Relaxed structures: R-3m Sb(0001) on Pnma MoO3(100)

5 cells of Sb(0001) on 6 of MoO3(100), with [10-10] along [001]; the film is strained by +4.0% and +2.2% in the plane and −4.2% along its normal. The learned potential PET-MAD placed the film on the substrate, for up to three pairs of terminations. DFT then relaxed up to 6 Å on each side of the interface, with the rest of the substrate held and the rest of the film rigid, and the same atoms of each slab alone.

The interface (Mo36O108Sb40), relaxed in r2SCAN+rVV10:
184
Lattice="0 7.8029 0 -11.0606 -3.9015 0 0 0 48" pbc="T T F"
O -10.141 0.112 6.798
O -6.455 0.112 6.798
O -2.768 0.112 6.798
O -10.141 4.014 6.798
O -6.455 4.014 6.798
O -2.768 4.014 6.798
Mo -10.141 0.282 8.454
Mo -6.454 0.282 8.454
Mo -2.768 0.282 8.454
Mo -10.141 4.184 8.454
Mo -6.454 4.184 8.454
Mo -2.768 4.184 8.454
O -10.143 -1.886 8.671
O -6.456 -1.886 8.671
O -10.143 2.015 8.671
O -6.456 2.015 8.671
O -2.769 2.015 8.671
O -2.769 5.917 8.671
O -8.299 -0.015 8.995
O -4.612 -0.015 8.995
O -0.925 -0.015 8.995
O -8.299 3.886 8.995
O -4.612 3.886 8.995
O -0.925 3.886 8.995
O -10.143 0.001 10.832
O -6.456 0.001 10.832
O -2.77 0.001 10.832
O -10.143 3.903 10.832
O -6.456 3.903 10.832
O -2.77 3.903 10.832
O -8.3 -2.022 11.132
O -8.3 1.88 11.132
O -4.614 1.88 11.132
O -0.927 1.88 11.132
O -4.614 5.781 11.132
O -0.927 5.781 11.132
Mo -8.297 -0.292 11.36
Mo -4.61 -0.292 11.36
Mo -0.923 -0.292 11.36
Mo -8.297 3.609 11.36
Mo -4.61 3.609 11.36
Mo -0.923 3.609 11.36
O -8.296 -0.134 13.025
O -4.609 -0.134 13.025
O -0.922 -0.134 13.025
O -8.296 3.767 13.025
O -4.609 3.767 13.025
O -0.922 3.767 13.025
O -10.139 -2.085 13.62
O -6.452 -2.085 13.62
O -10.139 1.817 13.62
O -6.452 1.817 13.62
O -2.765 1.817 13.62
O -2.765 5.718 13.62
Mo -10.139 -2.25 15.286
Mo -6.452 -2.25 15.286
Mo -10.139 1.651 15.286
Mo -6.452 1.651 15.286
Mo -2.765 1.651 15.286
Mo -2.765 5.553 15.286
O -10.139 -0.082 15.508
O -6.452 -0.082 15.508
O -2.765 -0.082 15.508
O -10.139 3.819 15.508
O -6.452 3.819 15.508
O -2.765 3.819 15.508
O -8.296 -1.951 15.816
O -8.296 1.95 15.816
O -4.609 1.95 15.816
O -0.922 1.95 15.816
O -4.609 5.852 15.816
O -0.922 5.852 15.816
O -10.139 -1.95 17.637
O -6.452 -1.95 17.637
O -10.139 1.951 17.637
O -6.452 1.951 17.637
O -2.765 1.951 17.637
O -2.765 5.852 17.637
O -8.296 0.082 17.945
O -4.609 0.082 17.945
O -0.922 0.082 17.945
O -8.296 3.984 17.945
O -4.609 3.984 17.945
O -0.922 3.984 17.945
Mo -8.296 -1.651 18.167
Mo -8.296 2.25 18.167
Mo -4.609 2.25 18.167
Mo -0.922 2.25 18.167
Mo -4.609 6.152 18.167
Mo -0.922 6.152 18.167
O -8.296 -1.817 19.833
O -8.296 2.085 19.833
O -4.609 2.085 19.833
O -0.922 2.085 19.833
O -4.609 5.986 19.833
O -0.922 5.986 19.833
O -10.139 0.134 20.428
O -6.452 0.134 20.428
O -2.765 0.134 20.428
O -10.139 4.035 20.428
O -6.452 4.035 20.428
O -2.765 4.035 20.428
Mo -10.14 0.298 22.09
Mo -6.451 0.298 22.09
Mo -2.762 0.299 22.089
Mo -10.136 4.201 22.089
Mo -6.455 4.201 22.089
Mo -2.769 4.201 22.089
O -10.139 -1.869 22.306
O -6.452 -1.869 22.306
O -10.137 2.032 22.31
O -6.453 2.032 22.31
O -2.773 2.033 22.307
O -2.757 5.934 22.307
O -8.296 -0.001 22.633
O -4.607 0.004 22.632
O -0.919 0.027 22.633
O -8.296 3.933 22.638
O -4.612 3.928 22.633
O -0.923 3.905 22.632
O -10.139 -0.043 24.421
O -6.453 -0.043 24.421
O -2.763 -0.024 24.432
O -2.768 3.876 24.431
O -10.138 3.895 24.465
O -6.454 3.895 24.464
O -8.299 1.891 24.678
O -4.621 1.886 24.726
O -0.914 5.788 24.72
O -8.297 -2.015 24.941
O -0.934 1.884 24.877
O -4.602 5.785 24.869
Mo -0.922 -0.266 24.976
Mo -8.295 -0.238 24.962
Mo -4.606 -0.246 24.96
Mo -8.294 3.627 24.99
Mo -4.607 3.636 24.975
Mo -0.923 3.657 24.96
O -4.613 -0.006 26.634
O -8.296 0.08 26.622
O -0.918 3.905 26.632
O -0.953 -0.213 26.666
O -8.293 3.617 26.682
O -4.575 3.698 26.665
Sb -8.28 -1.976 28.794
Sb -10.468 1.89 28.766
Sb -6.094 1.889 28.767
Sb -1.676 1.914 28.786
Sb -3.824 5.816 28.784
Sb -10.502 -3.321 30.223
Sb -6.057 4.483 30.223
Sb -8.281 0.602 30.272
Sb -3.875 0.596 30.251
Sb -1.624 4.5 30.251
Sb -10.501 -0.665 32.509
Sb -6.075 -0.665 32.509
Sb -8.288 3.233 32.508
Sb -3.865 3.234 32.508
Sb -1.65 7.135 32.508
Sb -8.282 -1.974 33.964
Sb -10.494 1.928 33.964
Sb -6.07 1.928 33.964
Sb -1.646 1.928 33.964
Sb -3.858 5.829 33.964
Sb -10.493 -3.271 36.121
Sb -8.281 0.631 36.121
Sb -3.857 0.631 36.121
Sb -6.069 4.532 36.121
Sb -1.645 4.532 36.121
Sb -10.495 -0.68 37.553
Sb -6.071 -0.68 37.553
Sb -8.283 3.221 37.553
Sb -3.859 3.221 37.553
Sb -1.647 7.123 37.553
Sb -8.282 -2.003 39.815
Sb -10.494 1.898 39.815
Sb -6.07 1.898 39.815
Sb -1.645 1.898 39.815
Sb -3.857 5.8 39.815
Sb -10.494 -3.318 41.257
Sb -8.282 0.583 41.257
Sb -3.858 0.583 41.257
Sb -6.07 4.485 41.257
Sb -1.645 4.485 41.257

The strained slab of R-3m Sb(0001) alone (Sb40), relaxed in r2SCAN+rVV10:
40
Lattice="0 7.8029 0 -11.0606 -3.9015 0 0 0 25.6" pbc="T T F"
Sb -8.281 -1.984 6.564
Sb -10.493 1.917 6.564
Sb -6.069 1.917 6.564
Sb -1.644 1.917 6.564
Sb -3.856 5.819 6.564
Sb -10.498 -3.283 8.04
Sb -8.286 0.618 8.04
Sb -3.862 0.618 8.04
Sb -6.074 4.52 8.04
Sb -1.65 4.52 8.04
Sb -10.496 -0.705 10.269
Sb -6.071 -0.705 10.269
Sb -8.284 3.196 10.269
Sb -3.859 3.196 10.269
Sb -1.647 7.098 10.269
Sb -8.287 -2.008 11.722
Sb -10.5 1.894 11.722
Sb -6.075 1.894 11.722
Sb -1.651 1.894 11.722
Sb -3.863 5.795 11.722
Sb -10.499 -3.305 13.88
Sb -8.287 0.597 13.88
Sb -3.862 0.597 13.88
Sb -6.075 4.498 13.88
Sb -1.65 4.498 13.88
Sb -10.501 -0.714 15.312
Sb -6.077 -0.714 15.312
Sb -8.289 3.187 15.312
Sb -3.864 3.187 15.312
Sb -1.652 7.089 15.312
Sb -8.287 -2.037 17.574
Sb -10.499 1.864 17.574
Sb -6.075 1.864 17.574
Sb -1.651 1.864 17.574
Sb -3.863 5.766 17.574
Sb -10.499 -3.352 19.015
Sb -8.287 0.549 19.015
Sb -3.863 0.549 19.015
Sb -6.075 4.451 19.015
Sb -1.651 4.451 19.015
